Relaxed structures from a DFT study of B on C's site at the Si core of the basal 90° Shockley partial in SiC (P63mc)

They can include metastable forms and reference structures, such as a clean host or a free molecule. Learned potentials proposed many of the starting structures, and made any amorphous part.

The defect in the dipole's cell (BC447Si448, charge +1), relaxed in r2SCAN:
896
Lattice="19.5527 -20.1928 -1.5565 17.7566 20.1928 1.5522 0 0 12.3107" pbc="T T T"
Si 8.972 -2.384 -0.186
C 8.886 -5.5 -0.064
C 17.573 -17.962 -0.02
Si 19.369 -17.341 -0.013
C 19.453 -15.449 -0.014
Si 15.946 -14.782 -0.017
Si 21.243 -14.826 -0.014
C 15.972 -12.896 -0.015
C 21.282 -12.924 -0.015
Si 14.211 -12.26 -0.015
Si 19.512 -12.288 -0.014
Si 24.852 -12.317 -0.021
C 14.205 -10.391 -0.015
C 19.518 -10.397 -0.012
C 24.862 -10.406 -0.015
Si 12.429 -9.78 -0.017
Si 17.742 -9.763 -0.012
Si 23.079 -9.766 -0.012
Si 28.431 -9.769 -0.016
C 12.41 -7.909 -0.021
C 17.718 -7.871 -0.01
C 23.067 -7.857 -0.008
C 28.436 -7.839 -0.01
Si 8.88 -7.348 -0.037
Si 14.169 -7.276 -0.013
Si 19.486 -7.243 -0.008
Si 24.847 -7.22 -0.007
Si 30.225 -7.207 -0.016
C 14.128 -5.401 -0.008
C 19.433 -5.353 -0.004
C 24.814 -5.314 -0.002
C 30.243 -5.281 -0.019
Si 10.641 -4.883 -0.02
Si 5.404 -4.811 -0.023
Si 15.872 -4.746 -0.004
Si 21.197 -4.714 -0.004
Si 26.599 -4.665 0.011
Si 32.065 -4.683 -0.014
C 10.651 -3.053 -0.008
C 5.485 -2.925 -0.02
C 15.774 -2.855 0.005
C 21.088 -2.817 -0.002
C 26.531 -2.757 0.042
C 32.131 -2.769 -0.02
Si 13.988 -2.252 0.005
Si 3.784 -2.238 0.008
Si 19.268 -2.203 0.002
Si 24.665 -2.156 0.019
Si 30.336 -2.1 -0.027
C 13.789 -0.364 0.03
C 19.072 -0.316 0.007
C 24.397 -0.259 0.021
C 35.999 -0.301 -0.01
C 4.049 -0.347 0.068
Si 5.929 0.242 0.121
Si 11.993 0.23 0.072
Si 9.406 0.205 1.202
C 8.068 -3.026 1.361
C 8.97 2.095 1.412
C 20.227 -17.981 1.528
C 22.118 -15.469 1.527
C 16.804 -15.428 1.521
Si 23.919 -14.855 1.52
Si 18.585 -14.806 1.524
C 13.33 -12.868 1.524
C 18.622 -12.911 1.525
C 23.952 -12.944 1.52
Si 16.859 -12.275 1.524
Si 22.177 -12.301 1.524
C 11.549 -10.401 1.523
C 16.859 -10.394 1.525
C 22.187 -10.402 1.527
C 27.537 -10.415 1.522
Si 9.772 -9.8 1.52
Si 15.085 -9.768 1.525
Si 20.406 -9.766 1.528
Si 25.757 -9.766 1.525
C 9.763 -7.937 1.509
C 15.061 -7.887 1.525
C 20.386 -7.866 1.531
C 25.754 -7.845 1.531
Si 11.527 -7.318 1.524
Si 16.822 -7.254 1.529
Si 22.161 -7.237 1.532
Si 27.54 -7.202 1.534
C 6.253 -5.455 1.514
C 11.507 -5.459 1.529
C 16.771 -5.369 1.534
C 22.112 -5.34 1.536
C 27.536 -5.281 1.545
Si 8.026 -4.874 1.456
Si 13.239 -4.782 1.53
Si 18.524 -4.728 1.535
Si 23.885 -4.699 1.538
Si 29.354 -4.649 1.53
C 2.881 -2.871 1.539
C 13.167 -2.893 1.543
C 18.414 -2.834 1.54
C 23.778 -2.797 1.543
C 29.387 -2.727 1.527
Si 6.369 -2.358 1.525
Si 11.394 -2.308 1.527
Si 16.611 -2.216 1.545
Si 21.943 -2.19 1.541
Si 33.096 -2.168 1.521
C 1.337 -0.317 1.547
C 21.727 -0.303 1.541
C 33.338 -0.274 1.493
Si 19.913 0.325 1.545
Si 35.152 0.341 1.519
Si 25.195 0.471 1.546
Si 29.889 0.503 1.493
C 3.351 2.192 1.548
C 19.745 2.217 1.546
C 30.075 2.352 1.539
Si 5.181 2.794 1.542
Si 10.755 2.757 1.515
Si 16.161 2.821 1.548
Si 21.488 2.862 1.547
Si 31.869 2.925 1.532
C 5.248 4.694 1.534
C 10.69 4.659 1.531
C 16.074 4.712 1.544
C 21.409 4.744 1.546
C 31.925 4.801 1.535
Si 7.057 5.304 1.507
Si 12.472 5.315 1.54
Si 17.843 5.355 1.544
Si 23.158 5.397 1.55
Si 28.437 5.479 1.541
C 7.077 7.225 1.526
C 12.445 7.226 1.54
C 17.801 7.25 1.543
C 23.125 7.276 1.544
C 28.429 7.335 1.537
Si 10.655 7.851 1.537
Si 16.014 7.87 1.543
Si 21.345 7.885 1.543
Si 26.654 7.925 1.542
C 10.657 9.77 1.541
C 16.006 9.766 1.543
C 21.33 9.763 1.541
C 26.644 9.782 1.535
Si 14.227 10.403 1.543
Si 19.557 10.395 1.542
Si 24.866 10.387 1.538
C 14.246 12.312 1.545
C 19.569 12.286 1.543
C 24.864 12.253 1.533
Si 16.036 12.931 1.545
Si 21.344 12.899 1.54
C 16.087 14.827 1.547
C 21.384 14.781 1.541
Si 17.885 15.45 1.547
Si 16.245 17.996 1.548
Si 27.518 -2.172 1.58
C 11.156 -0.419 1.593
C 16.4 -0.331 1.562
Si 3.148 0.301 1.565
Si 14.575 0.286 1.585
C 14.389 2.178 1.552
C 24.997 2.316 1.558
Si 26.716 2.984 1.6
C 26.685 4.837 1.558
C 17.993 17.348 1.553
B 27.625 -0.214 1.726
C 6.742 -0.523 1.757
C 8.275 -0.526 2.47
Si 8.805 -2.356 2.905
Si 8.88 -7.335 3.043
C 8.875 -5.476 3.018
Si 10.615 -4.827 3.049
C 30.735 -0.225 2.973
Si 32.527 0.375 3.027
Si 7.943 2.717 2.971
C 7.955 4.639 3.025
C 17.567 -17.962 3.057
Si 19.364 -17.341 3.063
C 19.45 -15.449 3.063
Si 15.953 -14.775 3.063
Si 21.241 -14.825 3.064
C 15.977 -12.892 3.064
C 21.28 -12.924 3.063
Si 14.212 -12.266 3.065
Si 19.511 -12.288 3.064
Si 24.854 -12.319 3.057
C 14.207 -10.396 3.065
C 19.518 -10.397 3.066
C 24.863 -10.407 3.064
Si 12.432 -9.785 3.062
Si 17.741 -9.764 3.066
Si 23.08 -9.767 3.066
Si 28.43 -9.768 3.063
C 12.417 -7.919 3.058
C 17.716 -7.873 3.068
C 23.067 -7.858 3.07
C 28.436 -7.838 3.073
Si 14.172 -7.277 3.062
Si 19.485 -7.244 3.07
Si 24.847 -7.221 3.071
Si 30.225 -7.207 3.072
C 14.131 -5.402 3.065
C 19.431 -5.354 3.074
C 24.813 -5.316 3.076
C 30.244 -5.282 3.077
Si 5.405 -4.817 3.063
Si 15.872 -4.744 3.073
Si 21.195 -4.716 3.075
Si 26.597 -4.662 3.089
Si 32.069 -4.69 3.069
C 5.491 -2.94 3.071
C 10.573 -2.933 3.057
C 15.771 -2.851 3.081
C 21.082 -2.821 3.079
C 26.525 -2.754 3.105
C 32.145 -2.786 3.068
Si 3.78 -2.248 3.078
Si 13.98 -2.245 3.087
Si 19.265 -2.202 3.08
Si 24.667 -2.164 3.074
Si 30.361 -2.106 3.053
C 3.968 -0.351 3.107
C 13.704 -0.364 3.142
C 19.061 -0.317 3.077
C 24.416 -0.27 3.056
C 35.989 -0.3 3.067
Si 5.763 0.239 3.145
Si 0.497 0.321 3.088
Si 17.256 0.311 3.089
Si 22.56 0.351 3.069
C 6.067 2.129 3.066
C 11.667 2.121 3.087
C 17.081 2.204 3.084
C 22.383 2.238 3.083
C 32.698 2.265 3.063
Si 2.486 2.829 3.09
Si 13.458 2.783 3.091
Si 18.836 2.842 3.082
Si 24.106 2.907 3.106
Si 34.483 2.876 3.068
Si 29.287 3.036 3.102
C 13.381 4.681 3.081
C 18.749 4.728 3.082
C 24.05 4.781 3.091
C 29.308 4.877 3.079
Si 9.76 5.276 3.065
Si 15.161 5.335 3.083
Si 20.507 5.372 3.082
Si 25.794 5.444 3.097
Si 31.078 5.456 3.078
C 9.759 7.205 3.075
C 15.124 7.239 3.082
C 20.467 7.259 3.081
C 25.776 7.309 3.082
Si 7.977 7.857 3.069
Si 13.334 7.86 3.081
Si 18.685 7.878 3.081
Si 23.998 7.904 3.081
Si 29.313 7.932 3.079
C 13.33 9.768 3.082
C 18.672 9.764 3.081
C 23.984 9.769 3.077
Si 11.551 10.417 3.08
Si 16.897 10.4 3.081
Si 22.211 10.39 3.079
C 11.562 12.345 3.083
C 16.915 12.299 3.082
C 22.215 12.27 3.078
Si 18.696 12.918 3.082
Si 23.987 12.871 3.072
Si 13.36 12.954 3.082
C 18.747 14.808 3.084
C 13.398 14.86 3.082
Si 20.534 15.428 3.082
Si 15.211 15.47 3.084
C 15.308 17.371 3.084
Si 18.904 17.979 3.091
Si 11.823 0.221 3.188
C 27.549 2.418 3.17
Si 27.837 0.606 3.529
Si 8.338 0.214 4.293
C 8.054 -3.005 4.495
Si 29.953 0.552 4.479
C 8.797 2.081 4.502
C 20.225 -17.979 4.601
Si 22.035 -17.361 4.607
C 22.117 -15.467 4.601
C 16.805 -15.431 4.601
Si 23.919 -14.854 4.595
Si 18.585 -14.808 4.603
C 13.324 -12.881 4.602
C 18.622 -12.912 4.604
C 23.952 -12.943 4.596
Si 16.858 -12.276 4.604
Si 22.177 -12.3 4.602
C 11.55 -10.401 4.6
C 16.859 -10.394 4.605
C 22.187 -10.4 4.605
C 27.537 -10.416 4.599
Si 9.772 -9.8 4.595
Si 15.085 -9.767 4.603
Si 20.407 -9.764 4.605
Si 25.757 -9.765 4.604
C 9.764 -7.939 4.581
C 15.06 -7.885 4.603
C 20.387 -7.864 4.609
C 25.755 -7.842 4.61
Si 11.526 -7.316 4.588
Si 16.822 -7.253 4.607
Si 22.163 -7.233 4.61
Si 27.539 -7.195 4.615
C 6.253 -5.461 4.595
C 11.505 -5.453 4.582
C 16.77 -5.368 4.611
C 22.116 -5.335 4.615
C 27.527 -5.264 4.63
Si 8.017 -4.865 4.555
Si 13.246 -4.793 4.604
Si 18.523 -4.727 4.614
Si 23.891 -4.688 4.617
Si 29.325 -4.612 4.607
C 2.883 -2.865 4.618
C 13.182 -2.914 4.615
C 18.413 -2.833 4.619
C 23.794 -2.784 4.621
C 29.316 -2.63 4.601
Si 11.414 -2.361 4.627
Si 6.372 -2.298 4.607
Si 16.612 -2.216 4.621
Si 21.943 -2.183 4.616
Si 33.106 -2.172 4.598
C 1.351 -0.318 4.636
C 16.414 -0.33 4.627
C 21.701 -0.299 4.595
C 33.328 -0.276 4.582
Si 14.601 0.288 4.643
Si 19.897 0.326 4.61
Si 35.143 0.341 4.602
Si 25.115 0.377 4.648
C 3.365 2.187 4.631
C 14.405 2.181 4.625
C 19.734 2.218 4.619
C 24.971 2.278 4.646
C 30.145 2.399 4.615
Si 10.686 2.684 4.599
Si 5.201 2.779 4.626
Si 16.168 2.824 4.623
Si 21.475 2.862 4.62
Si 31.896 2.947 4.612
C 10.657 4.618 4.61
C 5.255 4.684 4.614
C 16.078 4.714 4.621
C 21.403 4.746 4.62
C 26.665 4.849 4.649
C 31.942 4.817 4.613
Si 7.064 5.29 4.587
Si 12.455 5.295 4.617
Si 17.845 5.356 4.621
Si 23.149 5.41 4.621
Si 28.429 5.465 4.628
C 7.079 7.217 4.603
C 12.437 7.215 4.618
C 17.803 7.251 4.62
C 23.121 7.284 4.618
C 28.428 7.328 4.619
Si 10.653 7.851 4.614
Si 16.015 7.87 4.62
Si 21.342 7.888 4.619
Si 26.652 7.922 4.621
C 10.656 9.77 4.617
C 16.006 9.766 4.62
C 21.328 9.765 4.618
C 26.643 9.779 4.612
Si 14.228 10.405 4.619
Si 19.556 10.396 4.62
Si 24.867 10.388 4.614
C 14.246 12.315 4.62
C 19.568 12.286 4.62
C 24.865 12.257 4.61
Si 16.036 12.932 4.62
Si 21.343 12.898 4.618
C 16.086 14.828 4.621
C 21.384 14.779 4.619
Si 17.884 15.452 4.623
C 17.992 17.351 4.628
Si 16.241 17.996 4.624
Si 27.364 -2.079 4.669
C 6.591 -0.403 4.686
Si 3.175 0.297 4.664
Si 26.671 2.996 4.684
C 11.027 -0.532 4.837
C 26.877 -0.24 4.85
C 9.483 -0.553 5.513
Si 8.972 -2.384 5.97
C 17.578 -17.963 6.134
Si 19.371 -17.341 6.141
C 19.455 -15.449 6.141
Si 15.943 -14.788 6.138
Si 21.244 -14.826 6.142
C 15.971 -12.9 6.141
C 21.282 -12.924 6.141
Si 14.209 -12.265 6.139
Si 19.513 -12.288 6.142
Si 24.852 -12.317 6.135
C 14.205 -10.394 6.14
C 19.519 -10.397 6.144
C 24.862 -10.405 6.142
Si 12.43 -9.78 6.138
Si 17.742 -9.763 6.143
Si 23.081 -9.763 6.144
Si 28.432 -9.77 6.139
C 12.41 -7.909 6.134
C 17.718 -7.871 6.145
C 23.071 -7.852 6.148
C 28.439 -7.842 6.147
Si 8.88 -7.348 6.118
Si 14.17 -7.276 6.142
Si 19.486 -7.243 6.148
Si 24.853 -7.211 6.149
Si 30.229 -7.211 6.136
C 8.886 -5.501 6.091
C 14.128 -5.4 6.147
C 30.252 -5.291 6.13
Si 10.641 -4.883 6.136
Si 5.404 -4.811 6.132
Si 32.072 -4.691 6.139
C 10.651 -3.053 6.147
C 5.485 -2.925 6.135
C 32.15 -2.782 6.132
Si 30.365 -2.112 6.117
C 24.23 -0.27 6.138
C 35.994 -0.302 6.138
C 30.642 -0.216 6.063
Si 22.489 0.347 6.149
Si 32.493 0.376 6.113
C 11.694 2.122 6.143
C 32.7 2.261 6.145
Si 7.954 2.721 6.09
C 7.959 4.642 6.125
Si 9.761 5.28 6.144
Si 7.977 7.857 6.146
C 19.432 -5.352 6.152
C 24.823 -5.297 6.158
Si 15.873 -4.745 6.151
Si 21.195 -4.712 6.153
Si 26.611 -4.634 6.186
C 15.775 -2.854 6.16
C 21.082 -2.815 6.156
C 26.556 -2.697 6.246
Si 13.989 -2.251 6.161
Si 3.784 -2.238 6.163
Si 19.264 -2.199 6.158
Si 24.637 -2.13 6.182
C 13.791 -0.364 6.186
C 4.049 -0.347 6.223
C 19.063 -0.313 6.162
Si 11.994 0.23 6.228
Si 0.49 0.323 6.16
Si 17.247 0.311 6.171
C 6.098 2.139 6.182
C 17.077 2.204 6.165
C 22.353 2.242 6.159
C 27.519 2.358 6.222
Si 13.471 2.795 6.155
Si 18.833 2.84 6.162
Si 24.067 2.936 6.16
Si 34.484 2.872 6.151
Si 29.271 2.959 6.169
C 13.387 4.688 6.157
C 18.749 4.727 6.161
C 24.033 4.803 6.158
C 29.296 4.829 6.162
Si 15.165 5.338 6.158
Si 20.507 5.371 6.161
Si 31.067 5.436 6.154
Si 25.781 5.458 6.176
C 9.759 7.208 6.152
C 15.126 7.24 6.158
C 20.468 7.26 6.159
C 25.77 7.319 6.163
Si 13.335 7.859 6.155
Si 18.685 7.877 6.16
Si 23.993 7.907 6.159
Si 29.313 7.933 6.155
C 13.333 9.766 6.156
C 18.672 9.765 6.159
C 23.982 9.772 6.154
Si 11.553 10.412 6.156
Si 16.897 10.399 6.159
Si 22.209 10.392 6.157
C 11.568 12.333 6.159
C 16.914 12.299 6.159
C 22.214 12.27 6.156
Si 13.363 12.95 6.16
Si 18.696 12.919 6.159
Si 23.988 12.868 6.151
C 18.747 14.81 6.161
C 13.405 14.853 6.16
Si 20.534 15.43 6.161
Si 15.214 15.468 6.161
C 15.316 17.369 6.161
Si 18.905 17.98 6.171
Si 5.929 0.242 6.276
Si 27.162 0.543 6.544
Si 9.406 0.205 7.357
C 8.068 -3.026 7.516
Si 8.026 -4.874 7.611
C 33.35 -0.278 7.646
Si 25.078 0.536 7.584
C 8.97 2.095 7.568
C 20.228 -17.98 7.684
C 22.118 -15.468 7.682
C 16.808 -15.428 7.676
Si 23.92 -14.855 7.676
Si 18.587 -14.806 7.678
C 13.328 -12.871 7.678
C 18.623 -12.911 7.68
C 23.952 -12.944 7.676
Si 16.859 -12.275 7.678
Si 22.178 -12.3 7.68
C 11.549 -10.399 7.677
C 16.859 -10.394 7.68
C 22.188 -10.399 7.682
C 27.538 -10.416 7.677
Si 9.772 -9.798 7.675
Si 15.085 -9.768 7.679
Si 20.407 -9.764 7.683
Si 25.758 -9.764 7.68
C 9.763 -7.936 7.664
C 15.061 -7.887 7.68
C 20.388 -7.864 7.686
C 25.758 -7.841 7.686
Si 11.528 -7.318 7.679
Si 16.822 -7.253 7.684
Si 22.163 -7.232 7.687
Si 27.545 -7.201 7.688
C 6.252 -5.454 7.669
C 11.507 -5.459 7.684
C 16.771 -5.368 7.689
C 22.114 -5.335 7.692
C 27.552 -5.278 7.699
Si 13.24 -4.782 7.685
Si 18.524 -4.726 7.692
Si 23.886 -4.687 7.695
Si 29.378 -4.664 7.684
C 2.88 -2.87 7.694
C 13.167 -2.892 7.699
C 18.414 -2.831 7.698
C 23.771 -2.79 7.703
C 29.448 -2.763 7.682
Si 6.368 -2.358 7.68
Si 11.395 -2.308 7.682
Si 16.612 -2.215 7.702
Si 21.935 -2.18 7.699
Si 33.107 -2.173 7.675
Si 27.656 -2.107 7.75
C 11.157 -0.419 7.749
C 1.334 -0.317 7.701
C 16.404 -0.329 7.722
C 21.696 -0.296 7.704
Si 3.146 0.301 7.719
Si 14.577 0.286 7.743
Si 19.899 0.327 7.707
Si 35.155 0.339 7.672
Si 29.937 0.399 7.658
C 3.35 2.192 7.703
C 14.39 2.179 7.708
C 19.733 2.219 7.703
C 30.091 2.294 7.7
C 24.915 2.39 7.71
Si 5.181 2.794 7.698
Si 10.756 2.757 7.671
Si 16.162 2.821 7.705
Si 21.474 2.864 7.701
Si 31.866 2.903 7.688
Si 26.662 3.008 7.739
C 5.248 4.694 7.689
C 10.691 4.659 7.686
C 16.075 4.712 7.7
C 21.402 4.747 7.702
C 31.924 4.787 7.691
C 26.667 4.859 7.719
Si 7.056 5.304 7.663
Si 12.473 5.315 7.695
Si 17.844 5.354 7.7
Si 23.148 5.407 7.705
Si 28.428 5.474 7.693
C 7.077 7.225 7.681
C 12.446 7.226 7.696
C 17.802 7.249 7.699
C 23.121 7.284 7.7
C 28.427 7.334 7.692
Si 10.655 7.85 7.692
Si 16.015 7.87 7.698
Si 21.342 7.888 7.699
Si 26.651 7.929 7.697
C 10.658 9.769 7.695
C 16.006 9.765 7.698
C 21.328 9.765 7.696
C 26.643 9.785 7.69
Si 14.228 10.402 7.697
Si 19.556 10.397 7.697
Si 24.865 10.388 7.693
C 14.246 12.311 7.698
C 19.568 12.287 7.698
C 24.863 12.253 7.688
Si 16.035 12.931 7.699
Si 21.343 12.9 7.695
C 16.087 14.827 7.7
C 21.384 14.781 7.696
Si 17.884 15.45 7.701
C 17.993 17.348 7.706
Si 16.243 17.995 7.7
C 6.742 -0.523 7.912
C 28.176 -0.247 7.866
C 8.275 -0.526 8.625
Si 8.805 -2.355 9.06
Si 7.943 2.717 9.126
C 17.571 -17.961 9.215
Si 19.366 -17.34 9.22
C 19.452 -15.448 9.219
Si 15.957 -14.771 9.215
Si 21.242 -14.824 9.219
C 15.979 -12.889 9.218
C 21.281 -12.923 9.218
Si 14.213 -12.263 9.217
Si 19.511 -12.287 9.219
Si 24.854 -12.319 9.212
C 14.207 -10.394 9.218
C 19.518 -10.396 9.221
C 24.864 -10.406 9.218
Si 12.432 -9.784 9.216
Si 17.741 -9.763 9.22
Si 23.082 -9.764 9.221
Si 28.432 -9.77 9.218
C 12.417 -7.919 9.213
C 17.717 -7.872 9.223
C 23.072 -7.852 9.225
C 28.439 -7.841 9.226
Si 8.88 -7.335 9.199
Si 14.172 -7.277 9.217
Si 19.486 -7.243 9.225
Si 24.854 -7.212 9.225
Si 30.23 -7.212 9.229
C 8.875 -5.476 9.174
C 14.131 -5.402 9.22
C 19.432 -5.353 9.23
C 24.826 -5.299 9.228
C 30.255 -5.291 9.236
Si 5.404 -4.817 9.218
Si 10.615 -4.827 9.204
Si 15.872 -4.743 9.228
Si 21.196 -4.712 9.232
Si 32.08 -4.698 9.226
Si 26.615 -4.64 9.224
C 5.49 -2.939 9.227
C 10.573 -2.933 9.212
C 15.771 -2.85 9.238
C 21.083 -2.817 9.239
C 32.17 -2.799 9.229
C 26.566 -2.703 9.219
Si 3.779 -2.248 9.233
Si 13.98 -2.245 9.243
Si 19.266 -2.201 9.24
Si 24.678 -2.132 9.207
Si 30.402 -2.115 9.218
C 19.069 -0.315 9.248
C 35.989 -0.3 9.226
C 24.409 -0.244 9.177
C 30.812 -0.244 9.161
Si 0.497 0.321 9.245
Si 22.564 0.357 9.218
Si 32.562 0.368 9.198
C 6.067 2.129 9.221
C 11.667 2.121 9.242
C 17.082 2.204 9.244
C 22.365 2.243 9.243
C 32.714 2.261 9.221
Si 2.486 2.829 9.245
Si 13.459 2.783 9.247
Si 18.837 2.842 9.242
Si 34.49 2.876 9.223
Si 29.289 3.019 9.225
C 7.955 4.639 9.18
C 13.382 4.681 9.237
C 18.75 4.728 9.241
C 29.305 4.866 9.225
Si 9.76 5.277 9.22
Si 15.162 5.335 9.239
Si 20.508 5.372 9.242
Si 25.782 5.463 9.248
Si 31.077 5.451 9.227
C 9.759 7.205 9.23
C 15.125 7.238 9.237
C 20.468 7.26 9.239
C 25.771 7.323 9.239
Si 7.977 7.856 9.224
Si 13.335 7.859 9.237
Si 18.685 7.878 9.238
Si 23.993 7.908 9.239
Si 29.313 7.934 9.229
C 13.332 9.767 9.237
C 18.672 9.765 9.236
C 23.981 9.772 9.233
Si 11.552 10.416 9.235
Si 16.897 10.4 9.237
Si 22.209 10.392 9.235
C 11.565 12.342 9.238
C 16.914 12.299 9.238
C 22.213 12.271 9.234
Si 18.695 12.919 9.237
Si 23.987 12.871 9.227
Si 13.362 12.95 9.237
C 18.746 14.809 9.239
C 13.403 14.853 9.237
Si 20.533 15.428 9.238
Si 15.214 15.468 9.239
C 15.317 17.368 9.239
Si 18.902 17.979 9.246
C 3.966 -0.35 9.262
C 13.704 -0.364 9.298
Si 5.763 0.24 9.3
Si 11.823 0.221 9.344
Si 17.26 0.312 9.252
C 27.538 2.389 9.273
Si 24.074 2.936 9.254
C 24.037 4.804 9.255
Si 27.885 0.577 9.52
Si 8.338 0.213 10.448
Si 29.979 0.571 10.608
C 9.764 -7.939 10.737
Si 11.526 -7.316 10.743
C 11.505 -5.453 10.737
Si 8.017 -4.865 10.71
C 8.054 -3.005 10.65
C 8.797 2.081 10.657
Si 7.064 5.29 10.742
C 20.226 -17.979 10.759
Si 22.036 -17.361 10.763
C 22.117 -15.467 10.756
C 16.805 -15.428 10.756
Si 23.919 -14.853 10.751
Si 18.586 -14.806 10.758
C 13.328 -12.87 10.756
C 18.623 -12.911 10.758
C 23.952 -12.943 10.751
Si 16.86 -12.274 10.758
Si 22.177 -12.3 10.756
C 11.55 -10.4 10.755
C 16.859 -10.392 10.76
C 22.188 -10.4 10.759
C 27.537 -10.416 10.754
Si 9.772 -9.8 10.751
Si 15.085 -9.766 10.758
Si 20.407 -9.764 10.76
Si 25.758 -9.765 10.758
C 15.06 -7.885 10.758
C 20.389 -7.863 10.763
C 25.756 -7.842 10.763
Si 16.822 -7.253 10.762
Si 22.165 -7.231 10.764
Si 27.54 -7.197 10.763
C 6.253 -5.46 10.751
C 16.77 -5.369 10.766
C 22.121 -5.332 10.768
C 27.529 -5.266 10.77
Si 13.246 -4.793 10.759
Si 18.524 -4.727 10.769
Si 23.897 -4.683 10.767
Si 29.329 -4.617 10.76
C 2.883 -2.865 10.774
C 13.181 -2.914 10.77
C 18.413 -2.834 10.776
C 23.81 -2.772 10.766
C 29.321 -2.631 10.752
Si 11.413 -2.361 10.782
Si 6.372 -2.298 10.763
Si 16.612 -2.217 10.777
Si 21.958 -2.183 10.772
Si 33.111 -2.171 10.761
Si 27.379 -2.107 10.806
C 6.591 -0.403 10.841
C 1.351 -0.317 10.792
C 16.414 -0.331 10.786
C 21.754 -0.296 10.775
C 26.903 -0.25 10.84
C 33.343 -0.276 10.758
Si 3.175 0.297 10.819
Si 14.601 0.288 10.799
Si 19.922 0.327 10.78
Si 35.152 0.341 10.768
Si 25.141 0.396 10.752
C 3.365 2.187 10.787
C 14.405 2.181 10.781
C 19.741 2.217 10.783
C 24.981 2.288 10.778
C 30.155 2.416 10.754
Si 10.686 2.684 10.754
Si 5.201 2.78 10.781
Si 16.169 2.825 10.78
Si 21.482 2.861 10.784
Si 26.675 3.013 10.778
Si 31.907 2.956 10.756
C 10.657 4.618 10.765
C 5.255 4.684 10.769
C 16.078 4.714 10.777
C 21.406 4.745 10.783
C 31.947 4.823 10.765
C 26.669 4.857 10.784
Si 12.455 5.295 10.772
Si 17.846 5.356 10.778
Si 23.151 5.41 10.788
Si 28.432 5.475 10.768
C 7.079 7.217 10.759
C 12.437 7.215 10.773
C 17.803 7.25 10.777
C 23.121 7.285 10.781
C 28.428 7.334 10.77
Si 10.653 7.851 10.769
Si 16.015 7.87 10.775
Si 21.343 7.889 10.778
Si 26.652 7.926 10.775
C 10.657 9.77 10.773
C 16.006 9.766 10.775
C 21.328 9.765 10.774
C 26.643 9.782 10.768
Si 14.228 10.405 10.775
Si 19.556 10.396 10.775
Si 24.866 10.39 10.77
C 14.246 12.314 10.777
C 19.568 12.286 10.776
C 24.864 12.258 10.765
Si 16.036 12.931 10.777
Si 21.343 12.899 10.774
C 16.086 14.827 10.779
C 21.383 14.779 10.775
Si 17.884 15.452 10.779
C 17.993 17.351 10.785
Si 16.242 17.996 10.781
C 11.026 -0.532 10.992
C 9.482 -0.553 11.668
C 30.6 -0.193 12.235
Si 7.954 2.721 12.245
Si 0.493 0.323 12.319
Si 17.251 0.311 12.327
Si 22.566 0.352 12.328
Si 32.49 0.387 12.276
Si 27.495 0.599 12.347
C 6.098 2.139 12.337
C 11.693 2.122 12.298
C 17.08 2.203 12.322
C 22.386 2.239 12.323
C 32.694 2.27 12.302
C 27.548 2.406 12.311
Si 13.47 2.795 12.31
Si 18.837 2.839 12.321
Si 24.109 2.911 12.318
Si 34.484 2.876 12.307
Si 29.304 3.017 12.293
C 7.959 4.642 12.28
C 13.386 4.688 12.312
C 18.75 4.727 12.318
C 24.051 4.783 12.322
C 29.305 4.862 12.307
Si 9.761 5.28 12.3
Si 15.164 5.338 12.313
Si 20.508 5.37 12.319
Si 25.794 5.448 12.328
Si 31.078 5.453 12.304
C 9.759 7.208 12.307
C 15.126 7.24 12.314
C 20.467 7.259 12.316
C 25.775 7.312 12.318
Si 7.977 7.857 12.301
Si 13.335 7.859 12.311
Si 18.685 7.877 12.316
Si 23.997 7.905 12.317
Si 29.314 7.935 12.309
C 13.332 9.766 12.313
C 18.672 9.764 12.315
C 23.984 9.77 12.311
Si 11.553 10.412 12.314
Si 16.897 10.399 12.315
Si 22.21 10.391 12.312
C 11.568 12.334 12.318
C 16.914 12.299 12.316
C 22.214 12.27 12.311
Si 13.363 12.95 12.319
Si 18.696 12.919 12.315
Si 23.988 12.868 12.306
C 18.747 14.81 12.317
C 13.406 14.853 12.322
Si 20.534 15.43 12.317
Si 15.215 15.468 12.319
C 15.318 17.368 12.322
Si 18.905 17.98 12.327
